Relaxed structures: Fd-3m Co3O4(110) on R-3m LiCoO2(10-14)

1 cell of Co3O4(110) on 3 of LiCoO2(10-14), with [1-10] along [20-2-1]; the film is strained by +4.8% and −0.6% in the plane and −2.3% along its normal. The learned potential PET-MAD placed the film on the substrate, for up to three pairs of terminations. DFT then relaxed up to 6 Å on each side of the interface, with the rest of the substrate held and the rest of the film rigid, and the same atoms of each slab alone.

The interface (75 Co, 27 Li and 118 O atoms), relaxed in r2SCAN+rVV10:
220
Lattice="0 5.641 0 -8.4092 0 0 0 0 53.76" pbc="T T F"
Li -8.408 0.209 6.746
Li -5.605 0.209 6.746
Li -2.802 0.209 6.746
O -7.006 1.705 6.747
O -4.203 1.705 6.747
O -1.399 1.705 6.747
Co -8.408 2.945 6.851
Co -5.605 2.945 6.851
Co -2.802 2.945 6.851
O -7.006 4.269 6.865
O -4.203 4.269 6.865
O -1.4 4.269 6.865
O -5.606 3.083 8.677
O -2.803 3.083 8.677
O 0 3.083 8.677
Li -7.01 1.497 8.754
Li -4.207 1.497 8.754
Li -1.404 1.497 8.754
Co -7.008 4.366 8.784
Co -4.205 4.366 8.784
Co -1.401 4.366 8.784
O -5.606 0.011 8.879
O -2.803 0.011 8.879
O 0.001 0.011 8.879
O -7.008 4.445 10.711
O -4.205 4.445 10.711
O -1.401 4.445 10.711
Co -5.606 0.104 10.787
Co -2.803 0.104 10.787
Co 0 0.104 10.787
Li -5.606 2.925 10.787
Li -2.803 2.925 10.787
Li 0 2.925 10.787
O -7.008 1.405 10.864
O -4.205 1.405 10.864
O -1.401 1.405 10.864
O -5.606 0.197 12.699
O -2.803 0.197 12.699
O 0 0.197 12.699
Co -7.008 1.497 12.776
Co -4.205 1.497 12.776
Co -1.401 1.497 12.776
Li -7.008 4.318 12.776
Li -4.205 4.318 12.776
Li -1.401 4.318 12.776
O -5.606 2.798 12.853
O -2.803 2.798 12.853
O 0 2.798 12.853
O -7.008 1.59 14.687
O -4.205 1.59 14.687
O -1.401 1.59 14.687
Li -5.606 0.07 14.764
Li -2.803 0.07 14.764
Li 0 0.07 14.764
Co -5.606 2.89 14.764
Co -2.803 2.89 14.764
Co 0 2.89 14.764
O -7.008 4.191 14.841
O -4.205 4.191 14.841
O -1.401 4.191 14.841
O -5.606 2.983 16.675
O -2.803 2.983 16.675
O 0 2.983 16.675
Li -7.008 1.462 16.752
Li -4.205 1.462 16.752
Li -1.401 1.462 16.752
Co -7.008 4.283 16.752
Co -4.205 4.283 16.752
Co -1.401 4.283 16.752
O -5.606 5.584 16.829
O -2.803 5.584 16.829
O 0 5.584 16.829
Co -5.609 0.038 18.731
Li -2.806 2.844 18.746
Li -5.61 2.852 18.717
O -7.013 4.38 18.657
O -4.203 4.379 18.657
O -1.404 4.37 18.665
Co -2.8 0.032 18.752
Co -0.008 0.031 18.751
O -7.024 1.328 18.805
O -4.194 1.33 18.807
Li -0.002 2.845 18.758
O -1.405 1.331 18.874
O -5.612 0.138 20.615
O -2.803 0.115 20.671
O -0.011 0.114 20.672
Co -7.013 1.419 20.72
Co -4.21 1.416 20.722
Li -1.403 4.196 20.715
Li -7.017 4.259 20.741
Li -4.211 4.273 20.726
Co -1.408 1.416 20.8
O -5.614 2.696 20.751
O -2.782 2.713 20.876
O -0.031 2.716 20.862
O -6.966 1.495 22.594
O -4.256 1.501 22.597
Co -5.61 2.853 22.631
O -6.978 4.093 22.705
O -4.255 4.113 22.661
Li -8.357 5.563 22.726
O -1.418 1.481 22.798
Co -8.304 2.789 22.793
Co -2.935 2.813 22.776
Li -2.853 5.571 22.759
Li -5.614 5.574 22.869
O -1.413 4.003 23.15
O -8.057 2.703 24.627
O -3.344 2.821 24.691
Co -1.454 2.857 24.697
Co -6.624 2.834 25.83
O -5.459 1.371 25.993
Co -3.6 1.425 25.975
O -1.653 1.515 26.007
O -1.639 4.144 26.01
Co -3.605 4.241 25.965
O -5.464 4.289 26.004
Co -0.53 0.024 26.116
O -3.734 0.011 27.205
Co -5.658 0.013 27.26
O -3.341 2.83 27.315
O -7.572 0.015 27.405
O -7.878 2.838 27.422
Co -1.437 2.834 27.372
Co -2.487 0.016 28.709
O -5.802 1.293 28.712
Co -7.728 1.428 28.701
O -1.258 1.536 28.729
Co -4.635 2.837 28.731
O -1.259 4.135 28.729
Co -7.728 4.244 28.701
O -5.803 4.379 28.714
O -7.631 0.016 29.971
O -7.847 2.837 29.971
Co -5.637 0.016 30.113
Co -1.432 2.837 30.113
O -3.643 0.016 30.256
O -3.426 2.837 30.256
Co -0.381 0.016 31.499
O -5.528 1.281 31.499
Co -3.534 1.426 31.499
O -1.54 1.571 31.499
Co -6.688 2.837 31.499
O -1.54 4.102 31.499
Co -3.534 4.247 31.499
O -5.528 4.392 31.499
O -3.643 0.016 32.742
O -3.426 2.837 32.742
Co -5.637 0.016 32.884
Co -1.432 2.837 32.884
O -7.631 0.016 33.027
O -7.847 2.837 33.027
Co -2.483 0.016 34.27
O -5.745 1.281 34.27
Co -7.739 1.426 34.27
O -1.324 1.571 34.27
Co -4.586 2.837 34.27
O -1.324 4.102 34.27
Co -7.739 4.247 34.27
O -5.745 4.392 34.27
O -7.631 0.016 35.513
O -7.847 2.837 35.513
Co -5.637 0.016 35.655
Co -1.432 2.837 35.655
O -3.643 0.016 35.798
O -3.426 2.837 35.798
Co -0.381 0.016 37.041
O -5.528 1.281 37.041
Co -3.534 1.426 37.041
O -1.54 1.571 37.041
Co -6.688 2.837 37.041
O -1.54 4.102 37.041
Co -3.534 4.247 37.041
O -5.528 4.392 37.041
O -3.643 0.016 38.283
O -3.426 2.837 38.283
Co -5.637 0.016 38.426
Co -1.432 2.837 38.426
O -7.631 0.016 38.569
O -7.847 2.837 38.569
Co -2.483 0.016 39.812
O -5.745 1.281 39.812
Co -7.739 1.426 39.812
O -1.324 1.571 39.812
Co -4.586 2.837 39.812
O -1.324 4.102 39.812
Co -7.739 4.247 39.812
O -5.745 4.392 39.812
O -7.631 0.016 41.054
O -7.847 2.837 41.054
Co -5.637 0.016 41.197
Co -1.432 2.837 41.197
O -3.643 0.016 41.34
O -3.426 2.837 41.34
Co -0.381 0.016 42.582
O -5.528 1.281 42.582
Co -3.534 1.426 42.582
O -1.54 1.571 42.582
Co -6.688 2.837 42.582
O -1.54 4.102 42.582
Co -3.534 4.247 42.582
O -5.528 4.392 42.582
O -3.643 0.016 43.825
O -3.426 2.837 43.825
Co -5.637 0.016 43.968
Co -1.432 2.837 43.968
O -7.631 0.016 44.111
O -7.847 2.837 44.111
Co -2.483 0.016 45.353
O -5.745 1.281 45.353
Co -7.739 1.426 45.353
O -1.324 1.571 45.353
Co -4.586 2.837 45.353
O -1.324 4.102 45.353
Co -7.739 4.247 45.353
O -5.745 4.392 45.353
O -7.631 0.016 46.596
Co -5.637 0.016 46.739
O -3.643 0.016 46.882

The strained slab of Fd-3m Co3O4(110) alone (48 Co and 64 O atoms), relaxed in r2SCAN+rVV10:
112
Lattice="0 5.641 0 -8.4092 0 0 0 0 35.84" pbc="T T F"
O -8.144 2.841 6.785
Co -1.455 2.841 6.95
O -3.407 2.841 6.971
Co -6.753 2.841 8.041
O -5.511 1.395 8.263
Co -3.68 1.512 8.27
O -1.716 1.525 8.259
Co -3.68 4.17 8.27
O -1.716 4.158 8.26
O -5.511 4.288 8.263
Co -0.627 0.021 8.465
Co -5.705 0.021 9.519
O -3.784 0.021 9.46
O -3.414 2.841 9.609
Co -1.5 2.841 9.64
O -7.617 0.021 9.676
O -7.957 2.841 9.684
Co -2.556 0.021 10.968
O -5.861 1.3 10.98
Co -7.786 1.435 10.965
O -1.318 1.541 10.991
Co -4.716 2.841 11.031
O -1.318 4.142 10.991
Co -7.786 4.248 10.965
O -5.861 4.383 10.98
O -7.686 0.021 12.236
O -7.903 2.841 12.236
Co -5.692 0.021 12.378
Co -1.488 2.841 12.378
O -3.698 0.021 12.521
O -3.482 2.841 12.521
Co -0.437 0.021 13.764
O -5.584 1.286 13.764
Co -3.59 1.431 13.764
O -1.596 1.576 13.764
Co -6.744 2.841 13.764
O -1.596 4.106 13.764
Co -3.59 4.252 13.764
O -5.584 4.397 13.764
O -3.698 0.021 15.006
O -3.482 2.841 15.006
Co -5.692 0.021 15.149
Co -1.488 2.841 15.149
O -7.686 0.021 15.292
O -7.903 2.841 15.292
Co -2.539 0.021 16.535
O -5.801 1.286 16.535
Co -7.795 1.431 16.535
O -1.379 1.576 16.535
Co -4.641 2.841 16.535
O -1.379 4.106 16.535
Co -7.795 4.252 16.535
O -5.801 4.397 16.535
O -7.686 0.021 17.777
O -7.903 2.841 17.777
Co -5.692 0.021 17.92
Co -1.488 2.841 17.92
O -3.698 0.021 18.063
O -3.482 2.841 18.063
Co -0.437 0.021 19.305
O -5.584 1.286 19.305
Co -3.59 1.431 19.305
O -1.596 1.576 19.305
Co -6.744 2.841 19.305
O -1.596 4.106 19.305
Co -3.59 4.252 19.305
O -5.584 4.397 19.305
O -3.698 0.021 20.548
O -3.482 2.841 20.548
Co -5.692 0.021 20.691
Co -1.488 2.841 20.691
O -7.686 0.021 20.834
O -7.903 2.841 20.834
Co -2.539 0.021 22.076
O -5.801 1.286 22.076
Co -7.795 1.431 22.076
O -1.379 1.576 22.076
Co -4.641 2.841 22.076
O -1.379 4.106 22.076
Co -7.795 4.252 22.076
O -5.801 4.397 22.076
O -7.686 0.021 23.319
O -7.903 2.841 23.319
Co -5.692 0.021 23.462
Co -1.488 2.841 23.462
O -3.698 0.021 23.605
O -3.482 2.841 23.605
Co -0.437 0.021 24.847
O -5.584 1.286 24.847
Co -3.59 1.431 24.847
O -1.596 1.576 24.847
Co -6.744 2.841 24.847
O -1.596 4.106 24.847
Co -3.59 4.252 24.847
O -5.584 4.397 24.847
O -3.698 0.021 26.09
O -3.482 2.841 26.09
Co -5.692 0.021 26.233
Co -1.488 2.841 26.233
O -7.686 0.021 26.375
O -7.903 2.841 26.375
Co -2.539 0.021 27.618
O -5.801 1.286 27.618
Co -7.795 1.431 27.618
O -1.379 1.576 27.618
Co -4.641 2.841 27.618
O -1.379 4.106 27.618
Co -7.795 4.252 27.618
O -5.801 4.397 27.618
O -7.686 0.021 28.861
Co -5.692 0.021 29.004
O -3.698 0.021 29.146
